Relaxed structures: C2/m NbAs2(10-1) on Fm-3m LaP(100)

5 cells of NbAs2(10-1) on 8 of LaP(100), with [101] along [011]; the film is strained by +0.5% and −2.3% in the plane and +0.8% along its normal. The learned potential PET-MAD placed the film on the substrate, for up to three pairs of terminations. DFT then relaxed up to 6 Å on each side of the interface, with the rest of the substrate held and the rest of the film rigid, and the same atoms of each slab alone.

The interface (80 As, 64 La, 40 Nb and 64 P atoms), relaxed in r2SCAN+rVV10:
248
Lattice="8.5556 0 0 0 17.1112 0 0 0 50.4" pbc="T T F"
P 4.277 0.009 6.762
P 8.554 0.009 6.762
La 2.141 2.151 6.813
La 6.419 2.151 6.813
P 4.277 4.287 6.762
P 8.554 4.287 6.762
La 2.141 6.429 6.813
La 6.419 6.429 6.813
P 4.277 8.565 6.762
P 8.554 8.565 6.762
La 2.141 10.707 6.813
La 6.419 10.707 6.813
P 4.277 12.843 6.762
P 8.554 12.843 6.762
La 2.141 14.984 6.813
La 6.419 14.984 6.813
P 2.133 2.144 9.724
P 6.411 2.144 9.724
P 2.133 6.421 9.724
P 6.411 6.421 9.724
P 2.133 10.699 9.724
P 6.411 10.699 9.724
P 2.133 14.977 9.724
P 6.411 14.977 9.724
La 0.003 0.008 9.756
La 4.281 0.008 9.756
La 0.003 4.286 9.756
La 4.281 4.286 9.756
La 0.003 8.564 9.756
La 4.281 8.564 9.756
La 0.003 12.842 9.756
La 4.281 12.842 9.756
P 0 0 12.736
P 4.278 0 12.736
La 2.139 2.139 12.736
La 6.417 2.139 12.736
P 0 4.278 12.736
P 4.278 4.278 12.736
La 2.139 6.417 12.736
La 6.417 6.417 12.736
P 0 8.556 12.736
P 4.278 8.556 12.736
La 2.139 10.694 12.736
La 6.417 10.694 12.736
P 0 12.833 12.736
P 4.278 12.833 12.736
La 2.139 14.972 12.736
La 6.417 14.972 12.736
La 0 0 15.761
La 4.278 0 15.761
P 2.139 2.139 15.761
P 6.417 2.139 15.761
La 0 4.278 15.761
La 4.278 4.278 15.761
P 2.139 6.417 15.761
P 6.417 6.417 15.761
La 0 8.556 15.761
La 4.278 8.556 15.761
P 2.139 10.694 15.761
P 6.417 10.694 15.761
La 0 12.833 15.761
La 4.278 12.833 15.761
P 2.139 14.972 15.761
P 6.417 14.972 15.761
P 0 0 18.786
P 4.278 0 18.786
La 2.139 2.139 18.786
La 6.417 2.139 18.786
P 0 4.278 18.786
P 4.278 4.278 18.786
La 2.139 6.417 18.786
La 6.417 6.417 18.786
P 0 8.556 18.786
P 4.278 8.556 18.786
La 2.139 10.694 18.786
La 6.417 10.694 18.786
P 0 12.833 18.786
P 4.278 12.833 18.786
La 2.139 14.972 18.786
La 6.417 14.972 18.786
La 0 0 21.811
La 4.278 0 21.811
P 2.139 2.139 21.811
P 6.417 2.139 21.811
La 0 4.278 21.811
La 4.278 4.278 21.811
P 2.139 6.417 21.811
P 6.417 6.417 21.811
La 0 8.556 21.811
La 4.278 8.556 21.811
P 2.139 10.694 21.811
P 6.417 10.694 21.811
La 0 12.833 21.811
La 4.278 12.833 21.811
P 2.139 14.972 21.811
P 6.417 14.972 21.811
P 8.555 0.031 24.816
La 2.164 2.136 24.783
La 6.436 2.14 24.811
P 8.553 4.274 24.835
La 2.164 6.412 24.783
La 6.436 6.409 24.812
P 8.555 8.517 24.816
La 2.162 10.678 24.8
La 6.435 10.691 24.787
P 0.04 12.83 24.81
P 4.247 12.829 24.833
La 2.162 14.982 24.8
La 6.435 14.969 24.787
P 4.303 0.03 24.87
P 4.308 4.274 24.912
P 4.303 8.518 24.87
P 6.323 10.713 27.637
P 6.322 14.941 27.639
P 2.162 2.135 27.659
P 2.162 6.406 27.66
P 2.114 10.567 27.729
P 2.114 15.086 27.729
La 0.029 4.271 27.8
La 8.483 8.607 27.812
La 4.351 12.827 27.841
La 8.504 12.826 27.78
La 8.482 17.046 27.813
La 4.247 4.271 27.929
La 4.358 8.624 27.865
La 4.356 17.031 27.865
P 6.385 2.188 27.992
P 6.385 6.352 27.993
As 2.12 2.54 29.953
As 2.121 5.99 29.953
As 2.148 9.454 29.952
As 2.194 12.82 30.005
As 2.148 16.186 29.952
As 7.244 2.438 30.242
As 7.243 6.093 30.242
As 7.175 9.456 30.453
As 7.137 12.819 30.475
As 7.176 16.182 30.453
Nb 0.427 4.265 31.137
Nb 0.469 0.776 31.201
Nb 0.469 7.753 31.201
Nb 0.421 11.13 31.195
Nb 0.422 14.509 31.196
Nb 3.342 0.824 31.68
Nb 3.316 4.264 31.667
Nb 3.343 7.705 31.68
Nb 3.337 11.127 31.715
Nb 3.337 14.512 31.715
As 5.337 2.558 31.934
As 5.337 5.97 31.935
As 5.317 9.398 32.054
As 5.311 12.82 32.125
As 5.318 16.243 32.053
As 1.675 2.542 32.873
As 1.675 5.987 32.873
As 1.695 9.425 32.908
As 1.671 12.82 32.921
As 1.695 16.215 32.908
As 7.793 0.849 33.545
As 7.79 4.265 33.526
As 7.793 7.682 33.545
As 7.8 11.106 33.565
As 7.8 14.536 33.565
As 4.152 0.859 34.184
As 4.152 4.265 34.169
As 4.153 7.671 34.185
As 4.162 11.109 34.216
As 4.162 14.533 34.217
Nb 6.086 2.558 34.676
Nb 6.086 5.975 34.676
Nb 6.082 9.395 34.708
Nb 6.092 12.822 34.727
Nb 6.082 16.249 34.708
Nb 0.454 2.554 35.292
Nb 0.454 5.976 35.292
Nb 0.454 9.399 35.292
Nb 0.454 12.821 35.292
Nb 0.454 16.243 35.292
As 2.399 0.828 35.842
As 2.399 4.25 35.842
As 2.399 7.672 35.842
As 2.399 11.094 35.842
As 2.399 14.517 35.842
As 7.297 0.845 36.482
As 7.297 4.267 36.482
As 7.297 7.689 36.482
As 7.297 11.111 36.482
As 7.297 14.534 36.482
As 4.919 2.563 37.204
As 4.919 5.986 37.204
As 4.919 9.408 37.204
As 4.919 12.83 37.204
As 4.919 16.252 37.204
As 1.262 2.572 37.841
As 1.262 5.995 37.841
As 1.262 9.417 37.841
As 1.262 12.839 37.841
As 1.262 16.261 37.841
Nb 3.208 0.853 38.391
Nb 3.208 4.275 38.391
Nb 3.208 7.697 38.391
Nb 3.208 11.119 38.391
Nb 3.208 14.542 38.391
Nb 6.14 0.853 38.972
Nb 6.14 4.275 38.972
Nb 6.14 7.697 38.972
Nb 6.14 11.119 38.972
Nb 6.14 14.542 38.972
As 8.082 2.561 39.486
As 8.082 5.983 39.486
As 8.082 9.405 39.486
As 8.082 12.827 39.486
As 8.082 16.25 39.486
As 4.437 2.563 40.131
As 4.437 5.985 40.131
As 4.437 9.407 40.131
As 4.437 12.83 40.131
As 4.437 16.252 40.131
As 2.043 0.853 40.804
As 2.043 4.275 40.804
As 2.043 7.697 40.804
As 2.043 11.119 40.804
As 2.043 14.542 40.804
As 6.902 0.853 41.617
As 6.902 4.276 41.617
As 6.902 7.698 41.617
As 6.902 11.12 41.617
As 6.902 14.542 41.617
Nb 0.364 2.563 41.995
Nb 0.364 5.986 41.995
Nb 0.364 9.408 41.995
Nb 0.364 12.83 41.995
Nb 0.364 16.253 41.995
Nb 3.29 2.565 42.534
Nb 3.29 5.987 42.534
Nb 3.29 9.409 42.534
Nb 3.29 12.832 42.534
Nb 3.29 16.254 42.534
As 5.144 0.852 43.251
As 5.144 4.274 43.251
As 5.144 7.697 43.251
As 5.144 11.119 43.251
As 5.144 14.541 43.251
As 1.538 0.853 43.687
As 1.538 4.275 43.687
As 1.538 7.697 43.687
As 1.538 11.12 43.687
As 1.538 14.542 43.687

The strained slab of C2/m NbAs2(10-1) alone (80 As and 40 Nb atoms), relaxed in r2SCAN+rVV10:
120
Lattice="8.5556 0 0 0 17.1112 0 0 0 26.88" pbc="T T F"
As 2.262 2.551 6.546
As 2.262 5.973 6.546
As 2.262 9.396 6.546
As 2.262 12.818 6.546
As 2.262 16.24 6.546
As 7.19 2.551 7.077
As 7.19 5.973 7.077
As 7.19 9.396 7.077
As 7.19 12.818 7.077
As 7.19 16.24 7.077
Nb 0.49 0.84 7.719
Nb 0.49 4.262 7.719
Nb 0.49 7.685 7.719
Nb 0.49 11.107 7.719
Nb 0.49 14.529 7.719
Nb 3.404 0.84 8.268
Nb 3.404 4.262 8.268
Nb 3.404 7.684 8.268
Nb 3.404 11.107 8.268
Nb 3.404 14.529 8.268
As 5.402 2.551 8.695
As 5.402 5.974 8.695
As 5.402 9.396 8.695
As 5.402 12.818 8.695
As 5.402 16.241 8.695
As 1.702 2.551 9.448
As 1.702 5.974 9.448
As 1.702 9.396 9.448
As 1.702 12.818 9.448
As 1.702 16.24 9.448
As 7.874 0.841 10.148
As 7.874 4.263 10.148
As 7.874 7.685 10.148
As 7.874 11.107 10.148
As 7.874 14.53 10.148
As 4.195 0.841 10.8
As 4.195 4.263 10.8
As 4.195 7.685 10.8
As 4.195 11.108 10.8
As 4.195 14.53 10.8
Nb 6.133 2.553 11.311
Nb 6.133 5.975 11.311
Nb 6.133 9.398 11.311
Nb 6.133 12.82 11.311
Nb 6.133 16.242 11.311
Nb 0.498 2.552 11.891
Nb 0.498 5.974 11.891
Nb 0.498 9.396 11.891
Nb 0.498 12.818 11.891
Nb 0.498 16.241 11.891
As 2.443 0.825 12.441
As 2.443 4.247 12.441
As 2.443 7.67 12.441
As 2.443 11.092 12.441
As 2.443 14.514 12.441
As 7.341 0.842 13.081
As 7.341 4.265 13.081
As 7.341 7.687 13.081
As 7.341 11.109 13.081
As 7.341 14.531 13.081
As 4.963 2.561 13.803
As 4.963 5.983 13.803
As 4.963 9.405 13.803
As 4.963 12.828 13.803
As 4.963 16.25 13.803
As 1.307 2.57 14.44
As 1.307 5.992 14.44
As 1.307 9.415 14.44
As 1.307 12.837 14.44
As 1.307 16.259 14.44
Nb 3.252 0.85 14.989
Nb 3.252 4.272 14.989
Nb 3.252 7.695 14.989
Nb 3.252 11.117 14.989
Nb 3.252 14.539 14.989
Nb 6.185 0.85 15.571
Nb 6.185 4.272 15.571
Nb 6.185 7.695 15.571
Nb 6.185 11.117 15.571
Nb 6.185 14.539 15.571
As 8.127 2.558 16.085
As 8.127 5.98 16.085
As 8.127 9.403 16.085
As 8.127 12.825 16.085
As 8.127 16.247 16.085
As 4.481 2.56 16.729
As 4.481 5.983 16.729
As 4.481 9.405 16.729
As 4.481 12.827 16.729
As 4.481 16.249 16.729
As 2.088 0.85 17.403
As 2.088 4.272 17.403
As 2.088 7.695 17.403
As 2.088 11.117 17.403
As 2.088 14.539 17.403
As 6.946 0.851 18.216
As 6.946 4.273 18.216
As 6.946 7.695 18.216
As 6.946 11.118 18.216
As 6.946 14.54 18.216
Nb 0.409 2.561 18.593
Nb 0.409 5.983 18.593
Nb 0.409 9.405 18.593
Nb 0.409 12.828 18.593
Nb 0.409 16.25 18.593
Nb 3.334 2.562 19.133
Nb 3.334 5.985 19.133
Nb 3.334 9.407 19.133
Nb 3.334 12.829 19.133
Nb 3.334 16.251 19.133
As 5.188 0.85 19.85
As 5.188 4.272 19.85
As 5.188 7.694 19.85
As 5.188 11.117 19.85
As 5.188 14.539 19.85
As 1.582 0.851 20.286
As 1.582 4.273 20.286
As 1.582 7.695 20.286
As 1.582 11.117 20.286
As 1.582 14.54 20.286
